Relaxed surfaces of Zn3BeS4 (R3m)

Miller indices refer to the conventional cell with roughly a = 3.8 Å, c = 36.9 Å. A slab's termination, or an adsorbate's site, needn't be the most stable one. Unless it was free, the lattice is the bulk crystal's, which may come from another functional.

A (11-20) slab (6 Be, 24 S and 18 Zn atoms), relaxed in r2SCAN+rVV10:
48
Lattice="6.4235 0 0 2.1412 12.1591 0 0 0 23.2115" pbc="T T F"
S 6.446 6.649 6.712
S 2.168 9.854 6.694
S 2.148 0.924 6.783
S 4.217 3.525 7.226
Zn 6.669 8.826 7.255
Zn 2.38 12.017 7.295
Zn 4.525 5.738 7.408
Be 2.351 2.759 7.6
Zn 3.16 0.039 8.658
Zn 7.417 5.907 8.681
Zn 3.131 9.102 8.651
S 3.125 6.784 8.836
S 5.31 9.874 8.753
S 5.32 0.821 8.851
Be 5.29 2.918 8.918
S 1.002 3.579 8.952
S 2.124 0.828 10.622
S 6.349 6.734 10.606
S 2.102 9.849 10.63
Zn 6.392 0.001 10.731
Be 2.092 2.932 10.732
S 4.229 3.564 10.733
Zn 4.189 5.906 10.733
Zn 6.349 9.057 10.685
Zn 3.181 0.001 12.48
Be 5.303 2.932 12.479
S 1.017 3.564 12.479
Zn 7.401 5.906 12.479
Zn 3.137 9.057 12.527
S 5.336 0.828 12.589
S 3.137 6.734 12.606
S 5.314 9.849 12.582
Be 2.078 2.918 14.293
S 4.214 3.579 14.26
S 2.108 0.821 14.361
S 6.337 6.784 14.375
Zn 4.205 5.907 14.531
S 2.098 9.874 14.458
Zn 6.372 0.039 14.553
Zn 6.343 9.102 14.56
Be 5.563 2.759 15.612
Zn 1.314 5.738 15.804
Zn 5.592 12.017 15.917
S 1.005 3.525 15.986
Zn 3.457 8.826 15.956
S 5.36 0.924 16.428
S 3.234 6.649 16.499
S 5.379 9.854 16.517

A (11-20) slab (9 Be, 36 S and 27 Zn atoms), relaxed in r2SCAN+rVV10 with the first 24 atoms held:
72
Lattice="6.4235 0 0 2.1412 12.1591 0 0 0 28.7744" pbc="T T F"
S 5.353 0.828 12.533
Be 5.353 2.914 12.533
S 1.071 3.534 12.533
Zn 1.071 5.855 12.533
S 3.212 6.697 12.533
Zn 3.212 9.007 12.533
S 5.353 9.845 12.533
Zn 5.353 12.153 12.533
S 2.141 0.828 14.387
Be 2.141 2.914 14.387
S 4.282 3.534 14.387
Zn 4.282 5.855 14.387
S 6.423 6.697 14.387
Zn 6.423 9.007 14.387
S 2.141 9.845 14.387
Zn 2.141 12.153 14.387
S 5.353 0.828 16.242
Be 5.353 2.914 16.242
S 1.071 3.534 16.242
Zn 1.071 5.855 16.242
S 3.212 6.697 16.242
Zn 3.212 9.007 16.242
S 5.353 9.845 16.242
Zn 5.353 12.153 16.242
S 6.532 6.618 6.718
S 2.23 9.841 6.679
S 2.199 0.916 6.8
Zn 6.735 8.804 7.237
S 4.273 3.503 7.257
Zn 2.429 12.002 7.284
Zn 4.602 5.715 7.387
Be 2.401 2.744 7.631
Zn 3.189 9.089 8.642
Zn 3.208 0.022 8.675
Zn 1.065 5.89 8.705
S 5.371 9.854 8.728
S 5.369 0.802 8.84
S 3.199 6.769 8.802
Be 5.347 2.896 8.949
S 1.06 3.561 8.996
S 2.172 0.803 10.645
S 6.436 6.708 10.635
S 2.166 9.821 10.625
Zn 4.28 5.882 10.675
Zn 6.412 9.034 10.652
Zn 2.159 12.128 10.704
Be 2.154 2.903 10.772
S 4.285 3.545 10.771
Be 2.154 2.903 18.002
S 4.285 3.545 18.003
S 2.172 0.803 18.129
Zn 4.28 5.882 18.1
S 6.436 6.708 18.139
Zn 6.412 9.034 18.123
S 2.166 9.821 18.15
Zn 2.159 12.128 18.07
Be 5.347 2.896 19.825
S 1.06 3.561 19.779
S 5.369 0.802 19.934
S 3.199 6.769 19.972
S 5.371 9.854 20.046
Zn 3.208 0.022 20.099
Zn 1.065 5.89 20.07
Zn 3.189 9.089 20.132
Be 2.401 2.744 21.143
Zn 4.602 5.715 21.387
S 4.273 3.503 21.518
Zn 6.735 8.804 21.537
Zn 2.429 12.002 21.49
S 2.199 0.916 21.975
S 6.532 6.618 22.056
S 2.23 9.841 22.095

A (1 0 -1 16) slab (6 Be, 24 S and 18 Zn atoms), relaxed in r2SCAN+rVV10 with the first 16 atoms held:
48
Lattice="3.7086 0 0 0 21.0061 0 0 0 23.5073" pbc="T T F"
Zn 1.854 18.438 10.748
S 0 19.793 10.688
Be 1.854 2.614 10.846
Zn 1.854 13.125 10.835
S 0 14.483 10.772
Zn 1.854 7.808 10.927
S 0 9.169 10.859
S 0 3.846 10.96
S 1.854 1.406 12.547
Zn 0 0.051 12.607
S 1.854 17.102 12.631
Be 0 5.233 12.705
S 1.854 11.788 12.718
Zn 0 15.744 12.694
S 1.854 6.465 12.819
Zn 0 10.427 12.786
S 0 14.541 6.829
S 0 3.935 6.94
S 0 9.197 6.875
S 0 19.884 7.317
Zn 1.854 13.444 7.419
Zn 1.854 2.855 7.539
Zn 1.854 8.106 7.474
Be 1.854 18.954 7.675
Zn 0 10.395 8.846
Zn 0 15.801 8.757
S 1.854 17.213 8.766
S 1.854 11.776 8.939
Be 0 0.086 9.029
Zn 0 5.088 8.952
S 1.854 6.468 9.028
S 1.854 1.273 9.171
S 0 4.036 14.412
Zn 1.854 2.664 14.523
S 0 19.759 14.517
Be 1.854 7.765 14.589
S 0 8.936 14.556
S 0 14.389 14.63
Zn 1.854 18.379 14.617
Zn 1.854 12.983 14.725
Zn 0 5.688 15.949
Be 0 10.503 15.884
Zn 0 0.446 16.013
Zn 0 16.12 16.079
S 1.854 6.815 16.449
S 1.854 11.357 16.369
S 1.854 1.561 16.555
S 1.854 17.238 16.623
